Relaxed point defects in CdGaON (Pca21)

Each is one defect in a periodic cell, named by the atoms that it adds and removes. Nearby atoms may have rearranged, and its site needn't be the most stable one. Unless it was free, the lattice is the bulk crystal's, which may come from another functional.

C in place of one N atom (CCd16Ga16N15O16, charge +1, atomic moments summing to 1.4 μB), relaxed in r2SCAN:
64
Lattice="-5.8029 -6.9203 5.3472 5.8029 -6.9203 5.3472 -5.8029 6.9203 5.3472" pbc="T T T"
Cd -0.408 -1.014 2.682
N -0.607 -4.108 4.648
N -3.505 -2.811 4.65
N 2.293 -2.82 4.648
N -3.509 4.105 4.649
O -3.176 -5.865 4.967
O 2.614 -5.877 4.954
O -0.273 -1.051 4.955
O -3.179 1.047 4.972
Ga -5.286 -2.732 5.323
Cd -5.389 1.015 5.348
Cd -5.383 -5.914 5.369
Cd 0.413 -5.914 5.364
Ga -2.368 -4.186 5.403
Ga 3.405 -4.197 5.405
Ga 0.525 -2.735 5.401
Cd -2.473 -0.999 5.372
Ga -2.389 2.735 5.406
Ga -5.276 4.19 5.406
N -2.299 -4.078 7.325
N 3.458 -4.144 7.327
C -5.161 -2.853 7.348
N 0.603 -2.819 7.318
N -5.194 4.098 7.323
O -2.641 -7.952 7.642
O 3.181 -7.976 7.638
O -5.539 -5.87 7.645
O 0.242 -5.877 7.637
O -5.519 1.046 7.623
O -2.542 -0.998 7.655
Cd -0.441 -7.921 8.021
Cd -3.318 -5.892 8.032
Cd 2.447 -5.947 8.042
Cd -0.346 -0.985 8.039
Cd -3.308 1.023 8.029
Ga -3.432 -9.644 8.078
Ga 2.379 -9.648 8.062
Ga -6.406 -4.226 8.086
Ga -0.525 -4.18 8.081
Ga -3.342 -2.654 8.099
Cd -6.261 -0.954 8.062
Ga -6.326 2.735 8.079
N -0.623 -11.032 9.995
N -6.416 -4.101 10.013
N -0.608 -4.098 9.996
N -3.499 -2.803 10.019
O -0.286 -7.969 10.325
O -3.177 -5.864 10.308
O -6.079 -1.059 10.29
O -0.263 -1.041 10.318
Cd -2.515 -7.921 10.692
Cd -5.387 -5.925 10.694
Cd -8.308 -1.003 10.715
Cd -2.464 -0.984 10.713
Ga -2.366 -4.194 10.752
Ga -5.274 -2.732 10.751
N -8.09 -4.087 12.673
N -2.295 -4.102 12.676
N -5.198 -2.803 12.68
O -2.62 -7.985 12.976
O -5.506 -5.849 12.97
Ga -3.442 -9.668 13.425
Cd -3.306 -5.918 13.383
Ga -6.328 -4.189 13.408

C in place of one N atom (CCd16Ga16N15O16, charge +3), loosely relaxed in r2SCAN:
64
Lattice="-5.8029 -6.9203 5.3472 5.8029 -6.9203 5.3472 -5.8029 6.9203 5.3472" pbc="T T T"
Cd -0.466 -1.017 2.663
N -0.582 -4.082 4.616
N -3.54 4.13 4.648
N -3.514 -2.751 4.666
N 2.281 -2.773 4.65
O -3.222 -5.856 4.887
O -0.285 -1.015 4.938
O 2.623 -5.827 4.973
Ga -2.389 -4.224 5.003
O -3.195 1.082 4.968
Ga -5.314 -2.652 5.207
Cd -5.423 -5.911 5.281
Cd 0.409 -5.926 5.302
Ga 3.389 -4.148 5.413
Ga 0.515 -2.695 5.387
Cd -2.475 -0.944 5.377
Cd -5.378 1.048 5.437
Ga -2.433 2.77 5.437
Ga -5.291 4.23 5.42
N -1.988 -4.334 7.239
N 0.606 -2.76 7.311
N -5.2 4.126 7.324
C -3.092 -3.988 7.441
O -2.622 -7.964 7.601
O 3.164 -7.946 7.636
O 0.38 -5.885 7.609
O -5.619 -5.781 7.575
O -2.696 -1.025 7.649
O -5.571 1.022 7.676
Ga 2.346 -9.596 8.038
Cd -0.442 -7.859 8.032
Cd 2.546 -5.91 8.045
Cd -6.242 -1.104 7.954
Cd -3.353 1.057 8.048
Ga -6.323 2.741 8.03
Ga -3.441 -9.641 8.083
Cd -0.492 -1.023 8.091
Ga -6.504 -4.265 8.203
Ga -0.193 -4.221 8.183
Ga -3.952 -2.285 8.234
Cd -3.625 -6.223 8.275
N -0.624 -4.086 10.005
N -3.59 -2.753 10.043
N -0.63 -10.979 10.05
N -6.435 -4.085 10.064
O -6.116 -1.038 10.283
O -0.319 -1.031 10.344
O -0.302 -7.911 10.351
O -3.239 -5.826 10.389
Cd -2.516 -7.907 10.728
Ga -2.407 -4.131 10.729
Cd -8.308 -0.971 10.666
Cd -2.515 -0.951 10.721
Cd -5.484 -5.902 10.841
Ga -5.347 -2.689 10.833
N -2.327 -10.954 12.675
N -8.117 -4.085 12.693
N -2.317 -4.051 12.668
N -5.244 -2.781 12.735
O -2.592 -7.936 12.99
O -5.584 -5.872 13.087
Cd -3.348 -5.907 13.255
Ga -3.436 -9.575 13.439
Ga -6.371 -4.166 13.454

C in place of one N atom (CCd16Ga16N15O16, atomic moments summing to 0.7 μB), loosely relaxed in r2SCAN:
64
Lattice="-5.8029 -6.9203 5.3472 5.8029 -6.9203 5.3472 -5.8029 6.9203 5.3472" pbc="T T T"
Cd -0.42 -1.03 2.696
N -0.615 -4.102 4.653
N -3.528 -2.804 4.655
N 2.289 -2.815 4.654
N -3.505 4.1 4.654
O -3.183 -5.863 4.969
O 2.624 -5.87 4.955
O -0.28 -1.054 4.975
O -3.176 1.041 4.985
Cd 0.416 -5.916 5.339
Cd -5.386 1.019 5.349
Cd -5.393 -5.88 5.382
Ga -2.384 -4.175 5.409
Ga 3.418 -4.187 5.413
Ga -5.324 -2.652 5.358
Ga 0.524 -2.737 5.411
Cd -2.486 -1.014 5.396
Ga -2.376 2.732 5.415
Ga -5.271 4.194 5.409
N -2.283 -4.1 7.327
C -5.17 -2.844 7.328
N 0.612 -2.818 7.327
N -5.196 4.093 7.326
O -2.653 -7.961 7.619
O 3.177 -7.978 7.643
O 0.273 -5.867 7.614
O -5.519 1.052 7.634
O -5.54 -5.908 7.659
O -2.555 -1.03 7.675
Cd -0.438 -7.913 7.957
Cd -3.323 -5.9 8.03
Cd 2.472 -5.941 8.049
Cd -6.237 -0.98 8.004
Cd -0.36 -0.995 8.048
Cd -3.301 1.003 8.025
Ga -3.433 -9.651 8.082
Ga 2.366 -9.651 8.074
Ga -6.348 -4.218 8.089
Ga -0.521 -4.186 8.078
Ga -3.39 -2.713 8.11
Ga -6.332 2.733 8.084
N -0.618 -11.002 9.998
N -6.416 -4.114 10.014
N -0.602 -4.092 9.997
N -3.477 -2.799 10.032
O -0.318 -7.913 10.215
O -3.179 -5.856 10.313
O -6.072 -1.066 10.27
O -0.248 -1.027 10.327
Cd -2.51 -7.914 10.69
Cd -5.392 -5.924 10.703
Ga -5.261 -2.748 10.742
Cd -8.3 -1 10.688
Cd -2.46 -0.987 10.709
Ga -2.361 -4.183 10.764
N -2.32 -11.061 12.681
N -8.098 -4.096 12.68
N -2.297 -4.106 12.685
N -5.2 -2.812 12.666
O -2.632 -7.979 12.982
O -5.519 -5.855 12.983
Ga -3.428 -9.675 13.429
Cd -3.317 -5.914 13.384
Ga -6.332 -4.179 13.422

C in place of one N atom (CCd16Ga16N15O16, charge +2, atomic moments summing to 0.6 μB), loosely relaxed in r2SCAN:
64
Lattice="-5.8029 -6.9203 5.3472 5.8029 -6.9203 5.3472 -5.8029 6.9203 5.3472" pbc="T T T"
Cd -0.474 -1.037 2.674
N -0.584 -4.088 4.614
N 2.279 -2.776 4.647
N -3.518 -2.754 4.676
N -3.537 4.135 4.651
O -3.219 -5.854 4.87
O -0.283 -1.024 4.945
O 2.619 -5.825 4.966
Ga -2.387 -4.22 5.045
O -3.202 1.087 4.978
Cd -5.417 -5.906 5.297
Cd 0.407 -5.933 5.311
Ga -5.31 -2.651 5.263
Ga 3.388 -4.147 5.415
Ga 0.516 -2.702 5.386
Cd -2.47 -0.942 5.384
Cd -5.387 1.051 5.429
Ga -2.423 2.773 5.432
Ga -5.291 4.225 5.415
N -2.014 -4.355 7.23
N 0.608 -2.763 7.309
N -5.201 4.107 7.32
C -3.138 -4.047 7.469
O -2.634 -7.956 7.61
O 3.153 -7.954 7.646
O 0.37 -5.884 7.609
O -5.698 -5.824 7.566
O -2.641 -0.982 7.655
O -5.58 1.006 7.672
Cd -6.219 -1.147 7.943
Ga 2.339 -9.603 8.048
Cd -0.452 -7.858 8.043
Cd -3.358 1.073 8.047
Ga -6.329 2.73 8.03
Ga -3.444 -9.638 8.079
Cd 2.542 -5.914 8.053
Cd -0.45 -0.999 8.081
Ga -6.498 -4.249 8.178
Ga -0.229 -4.216 8.16
Ga -3.872 -2.281 8.207
Cd -3.662 -6.201 8.261
N -0.63 -4.08 9.994
N -3.579 -2.731 10.041
N -0.629 -10.97 10.057
N -6.43 -4.08 10.051
O -6.118 -1.043 10.264
O -0.305 -1.033 10.335
O -0.305 -7.912 10.351
O -3.234 -5.824 10.394
Cd -2.525 -7.901 10.724
Ga -2.411 -4.124 10.723
Cd -8.308 -0.964 10.674
Cd -2.493 -0.938 10.737
Cd -5.479 -5.901 10.832
Ga -5.338 -2.687 10.822
N -2.344 -10.96 12.675
N -8.107 -4.072 12.69
N -2.318 -4.045 12.663
N -5.244 -2.771 12.727
O -2.581 -7.945 12.988
O -5.564 -5.846 13.081
Cd -3.329 -5.912 13.254
Ga -3.438 -9.58 13.441
Ga -6.363 -4.152 13.459

C in place of one N atom (CCd40Ga40N39O40, charge -1), relaxed in r2SCAN:
160
Lattice="0 13.8405 0 5.8029 6.9203 -10.6944 -11.6058 6.9203 -5.3472" pbc="T T T"
N -2.263 16.667 -14.057
C -5.201 17.989 -14.067
N -2.297 23.578 -14.06
N -5.194 24.875 -14.065
O -2.633 12.811 -13.746
O -5.554 14.864 -13.726
O -2.539 19.736 -13.72
O -5.531 21.836 -13.748
Cd -6.223 12.83 -13.354
Cd -0.421 12.842 -13.365
Cd -3.343 14.886 -13.369
Cd -0.362 19.76 -13.351
Cd -3.323 21.753 -13.366
Ga -6.327 16.611 -13.31
Ga -0.51 16.574 -13.311
Ga -3.433 18.054 -13.31
Cd -6.206 19.757 -13.343
Ga -6.327 23.506 -13.314
Ga -0.528 23.499 -13.314
Ga -3.428 24.956 -13.315
N -0.603 9.741 -11.392
N -3.507 11.03 -11.391
N 2.299 11.034 -11.393
N -6.421 16.641 -11.367
N -0.591 16.652 -11.386
N 2.309 17.948 -11.391
N -3.483 17.954 -11.366
N -6.406 23.58 -11.392
O -6.078 12.789 -11.068
O -0.276 12.796 -11.082
O -3.173 14.892 -11.078
O 2.642 14.884 -11.078
O -0.252 19.72 -11.063
O -3.174 21.817 -11.076
O 2.631 21.81 -11.09
O -6.089 19.724 -11.006
Cd -8.29 12.834 -10.7
Cd -2.488 12.844 -10.696
Cd 3.363 12.825 -10.67
Cd -5.39 14.845 -10.69
Cd 0.432 14.841 -10.691
Ga -5.271 18.023 -10.651
Cd -8.295 19.749 -10.691
Cd -2.474 19.767 -10.696
Cd 3.329 19.763 -10.691
Cd -5.388 21.768 -10.689
Cd 0.426 21.778 -10.685
Ga -2.371 9.659 -10.643
Ga 3.439 9.659 -10.637
Ga -5.272 11.106 -10.636
Ga 0.535 11.113 -10.64
Ga -8.181 16.567 -10.629
Ga -2.364 16.576 -10.638
Ga 3.442 16.573 -10.642
Ga 0.54 18.026 -10.639
Ga -8.172 23.491 -10.644
N -8.09 9.73 -8.726
N -2.297 9.738 -8.72
N 3.482 9.712 -8.713
N -5.196 11.026 -8.715
N 0.601 11.023 -8.719
N -8.106 16.651 -8.705
N -2.293 16.65 -8.714
N 3.512 16.659 -8.72
N -5.198 17.935 -8.719
N 0.608 17.94 -8.718
O 3.169 5.866 -8.41
O -5.523 7.969 -8.399
O 0.261 7.964 -8.403
O -8.428 12.796 -8.43
O -2.623 12.793 -8.409
O 3.135 12.803 -8.4
O -5.53 14.881 -8.395
O 0.276 14.887 -8.409
O -8.436 19.718 -8.399
O -2.628 19.712 -8.401
Cd -3.315 7.926 -8.021
Cd 2.483 7.916 -8.012
Ga -6.329 9.653 -7.965
Ga -0.531 9.656 -7.969
Ga -9.226 11.107 -7.984
Ga -3.43 11.109 -7.968
Ga 2.374 11.101 -7.968
Cd -6.227 12.831 -8.006
Cd -0.407 12.836 -8.02
Cd -9.12 14.837 -8.001
Cd -3.319 14.844 -8.019
Cd 2.492 14.85 -8.019
Ga -6.333 16.571 -7.967
Ga -0.528 16.569 -7.971
Ga -9.232 18.029 -7.961
Ga -3.436 18.022 -7.975
Ga 2.375 18.022 -7.971
Cd -0.417 19.749 -8.025
Cd -6.218 19.752 -8.034
Cd -9.122 21.774 -8.002
N -9.302 11.029 -6.08
N -0.611 16.652 -6.053
N -3.516 17.943 -6.052
N 2.299 17.94 -6.053
N -6.409 9.737 -6.044
N -0.611 9.742 -6.048
N -3.507 11.029 -6.046
N 2.29 11.018 -6.042
N -6.413 16.653 -6.042
N -9.307 17.949 -6.039
O -0.278 5.869 -5.741
O -8.986 7.98 -5.723
O -3.181 7.973 -5.737
O 2.616 7.962 -5.726
O -6.083 12.79 -5.726
O -0.277 12.794 -5.736
O -8.98 14.883 -5.721
O -3.181 14.888 -5.735
O 2.627 14.888 -5.736
O -6.085 19.714 -5.74
Cd -2.498 5.916 -5.363
Cd 0.409 7.929 -5.356
Cd 0.417 14.846 -5.351
Ga 0.531 4.179 -5.309
Cd -5.396 7.925 -5.34
Cd -11.203 7.964 -5.304
Ga -8.181 9.674 -5.284
Ga -2.375 9.657 -5.294
Ga -11.08 11.133 -5.297
Ga -5.274 11.106 -5.291
Ga 0.527 11.108 -5.291
Cd -8.308 12.819 -5.302
Cd -2.487 12.838 -5.342
Cd -11.201 14.825 -5.333
Cd -5.397 14.842 -5.342
Ga -8.179 16.571 -5.288
Ga -2.378 16.577 -5.301
Ga -11.074 18.035 -5.29
Ga -5.281 18.028 -5.296
Cd -8.299 19.769 -5.337
N -5.2 4.112 -3.372
N 0.616 4.095 -3.397
N -2.284 9.734 -3.372
N -5.173 11.021 -3.371
N 0.608 11.035 -3.368
N -2.296 16.666 -3.385
O -2.635 5.873 -3.089
O -5.504 7.965 -3.055
O 0.284 7.982 -3.083
O -2.614 12.795 -3.059
O -5.506 14.903 -3.059
O 0.279 14.891 -3.08
Cd -0.412 5.916 -2.737
Cd -3.297 7.921 -2.663
Cd -0.401 12.847 -2.659
Cd -3.298 14.854 -2.669
Ga -0.526 2.737 -2.636
Ga -3.429 4.192 -2.621
Ga -0.517 9.657 -2.619
Ga -3.412 11.105 -2.618
N -0.614 2.822 -0.73
N -0.595 9.737 -0.697
O -0.275 5.895 -0.513
O -0.262 12.808 -0.382

Zn in place of one Ga atom (Cd16Ga15N16O16Zn, charge -1), relaxed in r2SCAN:
64
Lattice="-5.8029 -6.9203 5.3472 5.8029 -6.9203 5.3472 -5.8029 6.9203 5.3472" pbc="T T T"
Cd -0.427 -1.004 2.687
N -3.451 -2.817 4.618
N -3.508 4.106 4.646
N -0.589 -4.114 4.653
N 2.291 -2.813 4.65
O -3.16 -5.876 4.968
O 2.594 -5.88 4.968
O -0.282 -1.051 4.964
O -3.175 1.053 4.96
Cd -5.379 -5.873 5.366
Cd 0.398 -5.931 5.362
Ga -2.368 -4.171 5.396
Ga 3.429 -4.195 5.398
Zn -5.271 -2.75 5.406
Ga 0.527 -2.732 5.403
Cd -2.523 -1.013 5.361
Cd -5.394 1.025 5.353
Ga -2.375 2.736 5.401
Ga -5.273 4.2 5.404
N -2.291 -4.097 7.322
N 0.608 -2.812 7.323
N -5.198 4.112 7.324
N -5.194 -2.814 7.381
O -2.625 -7.968 7.63
O 3.176 -7.963 7.607
O 0.27 -5.871 7.638
O -5.522 1.059 7.642
O -5.527 -5.877 7.653
O -2.614 -1.043 7.654
Cd -3.309 -5.911 8.019
Cd 2.483 -5.918 8.025
Cd -6.206 -1.006 7.992
Cd -0.405 -0.997 8.03
Cd -3.313 1.009 8.036
Ga 2.38 -9.656 8.076
Ga -3.43 -9.649 8.08
Cd -0.401 -7.945 8.071
Ga -6.325 -4.173 8.08
Ga -0.528 -4.182 8.075
Ga -3.438 -2.732 8.085
Ga -6.328 2.737 8.082
N -0.651 -11.074 9.964
N -6.414 -4.107 10.005
N -0.604 -4.08 9.992
N -3.496 -2.811 10.009
O -0.316 -7.884 10.301
O -3.181 -5.863 10.299
O -6.083 -1.056 10.304
O -0.255 -1.03 10.312
Cd -2.472 -7.927 10.701
Cd -5.39 -5.919 10.684
Ga -2.369 -4.185 10.747
Ga -5.272 -2.735 10.748
Cd -8.283 -1.009 10.7
Cd -2.473 -0.996 10.685
N -2.298 -11.028 12.672
N -8.109 -4.1 12.662
N -2.284 -4.11 12.662
N -5.194 -2.826 12.664
O -2.636 -7.961 12.99
O -5.52 -5.877 12.952
Ga -3.427 -9.653 13.42
Cd -3.318 -5.906 13.381
Ga -6.337 -4.195 13.425

Zn in place of one Ga atom (Cd16Ga15N16O16Zn, charge +1, atomic moments summing to 1.6 μB), loosely relaxed in r2SCAN:
64
Lattice="-5.8029 -6.9203 5.3472 5.8029 -6.9203 5.3472 -5.8029 6.9203 5.3472" pbc="T T T"
Cd -0.418 -1.009 2.688
N -0.602 -4.104 4.649
N -3.479 -2.848 4.647
N 2.292 -2.814 4.648
N -3.506 4.103 4.659
O -3.177 -5.883 4.956
O 2.639 -5.872 4.968
O -0.3 -1.056 4.966
O -3.176 1.052 4.967
Cd -5.382 -5.914 5.36
Cd 0.422 -5.923 5.354
Ga -2.363 -4.222 5.406
Ga 3.423 -4.181 5.407
Zn -5.3 -2.688 5.393
Ga 0.525 -2.73 5.404
Cd -2.51 -0.997 5.366
Cd -5.395 1.039 5.36
Ga -2.378 2.733 5.399
Ga -5.278 4.201 5.401
N -2.281 -4.113 7.325
N 0.616 -2.816 7.326
N -5.195 4.106 7.324
N -5.173 -2.835 7.378
O -2.621 -7.972 7.624
O -5.526 -5.883 7.639
O 0.282 -5.869 7.628
O -2.619 -1.051 7.632
O -5.52 1.061 7.645
O 3.167 -7.977 7.658
Cd -3.31 -5.926 8.025
Cd 2.483 -5.912 8.03
Cd -6.215 -0.993 7.987
Cd -0.403 -1 8.024
Cd -3.312 1.002 8.037
Ga 2.361 -9.659 8.055
Ga -3.43 -9.642 8.072
Cd -0.418 -7.915 8.07
Ga -6.331 -4.213 8.073
Ga -0.514 -4.191 8.073
Ga -3.393 -2.736 8.078
Ga -6.331 2.737 8.072
N -0.615 -11.054 9.977
N -6.409 -4.093 10
N -0.614 -4.079 9.995
N -3.509 -2.806 10.003
O -0.324 -7.887 10.324
O -3.196 -5.856 10.301
O -6.068 -1.046 10.267
O -0.274 -1.042 10.302
Cd -2.506 -7.911 10.702
Cd -5.398 -5.924 10.692
Ga -2.38 -4.191 10.74
Ga -5.279 -2.714 10.742
Cd -8.271 -1.006 10.697
Cd -2.476 -0.998 10.711
N -2.291 -11.02 12.677
N -8.094 -4.102 12.68
N -2.297 -4.1 12.669
N -5.204 -2.801 12.665
O -2.624 -7.969 12.986
O -5.525 -5.866 12.965
Ga -3.424 -9.645 13.428
Cd -3.315 -5.92 13.372
Ga -6.317 -4.185 13.398

Zn in place of one Ga atom (Cd16Ga15N16O16Zn, charge +3), loosely relaxed in r2SCAN:
64
Lattice="-5.8029 -6.9203 5.3472 5.8029 -6.9203 5.3472 -5.8029 6.9203 5.3472" pbc="T T T"
Cd -0.327 -1.012 2.68
O -2.616 -1.087 2.808
N -3.974 -3.539 4.339
N -0.698 -4.008 4.643
N 2.256 -2.841 4.664
N -3.514 4.089 4.669
O -3.087 -6.013 4.921
O 2.646 -5.917 4.921
O -0.211 -0.995 4.95
O -3.247 1.089 5.088
Cd -2.378 -0.905 5.221
Cd 0.354 -5.874 5.254
Cd -5.285 -6.015 5.411
Ga 0.463 -2.687 5.44
Cd -5.464 1.067 5.438
Ga -5.287 4.178 5.399
Ga -2.381 -4.363 5.454
Ga -2.372 2.75 5.458
Ga 3.014 -4.249 5.591
Zn -5.565 -2.26 5.793
N -2.337 -4.119 7.325
N 0.585 -2.78 7.341
N -5.181 4.082 7.314
N 3.472 -4.147 7.376
O -2.645 -1.087 7.41
O 0.285 -5.804 7.521
N -5.236 -2.812 7.504
O -5.555 -5.873 7.608
O -2.668 -7.968 7.729
O -5.525 1.061 7.723
Ga 2.355 -9.672 7.899
Cd -0.428 -7.844 7.863
Cd -3.286 0.963 7.946
Ga -3.433 -9.675 8.093
Cd -3.35 -5.911 8.088
Ga -6.359 -4.236 8.118
Ga -0.542 -4.171 8.058
Ga -3.411 -2.707 8.068
Cd -0.464 -0.988 8.06
Ga -6.344 2.764 8.078
Cd 2.388 -5.909 8.181
Cd -6.297 -0.954 8.168
N 0.663 -10.9 9.764
N -6.422 -4.122 10.026
N -0.622 -4.083 9.967
N -3.466 -2.739 9.989
O -0.357 -7.828 10.096
O -3.216 -5.831 10.336
O -0.324 -1.045 10.344
O -6.108 -1.01 10.368
Cd -2.557 -7.89 10.623
Ga -5.271 -2.698 10.637
Ga -2.375 -4.166 10.712
Cd -5.382 -5.882 10.794
Cd -8.297 -1.092 10.808
Cd -2.481 -0.994 10.829
N -5.173 -2.712 12.528
N -2.288 -4.112 12.635
N -8.029 -4.094 12.762
O -2.62 -8.014 12.895
O -5.506 -5.843 13.129
Cd -3.247 -5.977 13.326
Ga -6.205 -4.093 13.281
Ga -3.456 -9.622 13.459

Zn in place of one Ga atom (Cd16Ga15N16O16Zn, atomic moments summing to 0.8 μB), loosely relaxed in r2SCAN:
64
Lattice="-5.8029 -6.9203 5.3472 5.8029 -6.9203 5.3472 -5.8029 6.9203 5.3472" pbc="T T T"
Cd -0.42 -1.011 2.693
N 2.291 -2.812 4.65
N -0.591 -4.11 4.65
N -3.459 -2.808 4.653
N -3.504 4.109 4.653
O -3.165 -5.869 4.964
O 2.597 -5.881 4.967
O -0.276 -1.043 4.97
O -3.17 1.062 4.961
Cd -5.39 1.034 5.35
Cd -5.378 -5.898 5.366
Cd 0.395 -5.93 5.359
Ga -2.36 -4.181 5.398
Ga 3.407 -4.197 5.402
Zn -5.271 -2.736 5.382
Ga 0.527 -2.73 5.406
Cd -2.5 -0.992 5.363
Ga -2.375 2.741 5.404
Ga -5.273 4.202 5.405
N -2.283 -4.104 7.323
N 0.611 -2.81 7.325
N -5.194 4.11 7.323
N -5.187 -2.84 7.386
O -2.619 -7.967 7.628
O 3.178 -7.962 7.616
O 0.27 -5.871 7.636
O -2.618 -1.045 7.648
O -5.521 1.059 7.635
O -5.524 -5.883 7.651
Cd -3.304 -5.916 8.026
Cd 2.474 -5.919 8.028
Cd -6.217 -0.995 7.978
Cd -0.399 -0.993 8.027
Cd -3.316 1.012 8.037
Ga -3.428 -9.644 8.079
Ga 2.38 -9.639 8.082
Cd -0.411 -7.927 8.086
Ga -6.344 -4.212 8.075
Ga -0.518 -4.182 8.077
Ga -3.402 -2.736 8.075
Ga -6.324 2.739 8.08
N -0.647 -11.062 10.005
N -6.408 -4.094 10.003
N -0.61 -4.077 9.995
N -3.512 -2.811 10.002
O -0.312 -7.89 10.329
O -3.184 -5.857 10.306
O -6.077 -1.058 10.27
O -0.266 -1.036 10.307
Cd -2.488 -7.922 10.701
Cd -5.387 -5.915 10.699
Ga -2.372 -4.185 10.748
Cd -8.28 -1.001 10.7
Cd -2.475 -0.995 10.691
Ga -5.278 -2.721 10.755
N -2.303 -11.029 12.676
N -8.092 -4.098 12.676
N -2.293 -4.091 12.673
N -5.194 -2.808 12.68
O -2.631 -7.962 12.989
O -5.523 -5.858 12.972
Ga -3.428 -9.648 13.427
Cd -3.312 -5.906 13.381
Ga -6.328 -4.181 13.433

Zn in place of one Ga atom (Cd16Ga15N16O16Zn, charge +2, atomic moments summing to 0.7 μB), loosely relaxed in r2SCAN:
64
Lattice="-5.8029 -6.9203 5.3472 5.8029 -6.9203 5.3472 -5.8029 6.9203 5.3472" pbc="T T T"
O -2.618 -1.081 2.688
Cd -0.336 -0.999 2.683
N -3.962 -3.443 4.385
N -0.717 -4.015 4.646
N 2.244 -2.822 4.668
N -3.51 4.073 4.683
O 2.633 -5.908 4.943
O -3.092 -6.023 4.953
O -0.292 -1.016 4.954
O -3.22 1.067 5.082
Cd -2.475 -0.99 5.226
Cd 0.326 -5.881 5.272
Cd -5.311 -5.968 5.381
Ga -2.44 -4.327 5.427
Ga 0.443 -2.689 5.434
Cd -5.442 1.081 5.437
Ga -5.286 4.19 5.404
Ga -2.353 2.736 5.472
Ga 3.015 -4.233 5.591
Zn -5.434 -2.396 5.677
N -2.338 -4.104 7.314
N 0.588 -2.79 7.338
N -5.179 4.094 7.322
O -2.639 -1.08 7.444
O 0.281 -5.818 7.542
N -5.231 -2.78 7.498
O -5.551 -5.864 7.606
O -2.645 -7.975 7.722
O -5.503 1.082 7.723
Ga 2.344 -9.699 7.939
Cd -0.406 -7.868 7.951
Cd -3.269 0.965 7.97
Ga -3.422 -9.674 8.094
Cd -3.337 -5.916 8.051
Ga -6.342 -4.206 8.105
Ga -0.55 -4.174 8.056
Ga -3.42 -2.704 8.082
Cd -0.462 -0.991 8.054
Cd -6.279 -0.944 8.09
Ga -6.347 2.767 8.08
Cd 2.404 -5.907 8.176
N 0.582 -10.889 9.767
N -6.418 -4.114 10.015
N -0.618 -4.074 9.968
N -3.458 -2.74 10
O -0.353 -7.811 10.188
O -3.215 -5.838 10.303
O -6.098 -1.012 10.317
O -0.317 -1.031 10.345
Ga -5.269 -2.693 10.638
Cd -2.533 -7.889 10.662
Cd -5.393 -5.903 10.746
Ga -2.377 -4.174 10.714
Cd -8.267 -1.101 10.798
Cd -2.483 -0.997 10.873
N -5.175 -2.713 12.526
N -2.285 -4.122 12.63
N -2.328 -11.057 12.723
N -8.008 -4.097 12.779
O -2.64 -7.999 12.93
O -5.508 -5.873 13.03
Ga -6.168 -4.115 13.321
Cd -3.275 -5.954 13.368
Ga -3.458 -9.623 13.469

Ag in place of one Cd atom (AgCd15Ga16N16O16, charge -1), relaxed in r2SCAN:
64
Lattice="-5.8029 -6.9203 5.3472 5.8029 -6.9203 5.3472 -5.8029 6.9203 5.3472" pbc="T T T"
Cd -0.401 -1.011 2.618
N -0.592 -4.087 4.65
N -3.497 -2.812 4.648
N -3.512 4.087 4.643
N 2.295 -2.809 4.661
O -0.278 -1.057 4.931
O -3.053 -5.883 4.973
O 2.598 -5.861 4.966
O -3.164 1.043 4.956
Ag -5.46 -5.875 5.342
Cd 0.387 -5.912 5.353
Ga -2.36 -4.182 5.403
Ga 3.444 -4.189 5.398
Ga -5.267 -2.76 5.401
Ga 0.528 -2.718 5.407
Cd -2.464 -1.01 5.362
Cd -5.374 0.995 5.365
Ga -2.37 2.735 5.406
Ga -5.277 4.151 5.404
N -2.287 -4.085 7.323
N -5.192 -2.81 7.325
N 0.598 -2.8 7.33
N -5.192 4.074 7.324
O -2.621 -7.981 7.644
O 3.174 -7.971 7.631
O 0.28 -5.869 7.637
O -2.61 -1.043 7.644
O -5.527 1.038 7.648
O -5.53 -5.88 7.854
Cd -3.328 -5.913 7.942
Cd -0.413 -7.926 8.047
Cd 2.499 -5.914 8.019
Cd -6.24 -1.012 8.03
Cd -3.312 1.003 8.035
Ga -3.431 -9.661 8.09
Ga 2.376 -9.656 8.075
Ga -6.329 -4.181 8.083
Ga -0.527 -4.181 8.082
Ga -3.425 -2.726 8.084
Cd -0.381 -0.961 8.08
Ga -6.341 2.722 8.083
N -0.633 -10.961 9.958
N -6.421 -4.056 10.003
N -0.607 -4.138 10
N -3.498 -2.81 10.003
O -0.259 -7.965 10.325
O -3.157 -5.875 10.258
O -0.289 -1.127 10.326
O -6.079 -1.042 10.309
Cd -5.38 -5.912 10.59
Cd -2.482 -7.914 10.695
Ga -2.379 -4.203 10.749
Cd -8.315 -1.019 10.704
Cd -2.465 -0.984 10.694
Ga -5.269 -2.718 10.753
N -2.292 -11.017 12.668
N -8.108 -4.107 12.669
N -2.307 -4.124 12.674
N -5.193 -2.804 12.669
O -5.548 -5.853 12.867
O -2.645 -7.957 12.98
Ga -3.434 -9.651 13.419
Cd -3.387 -5.906 13.448
Ga -6.329 -4.189 13.41
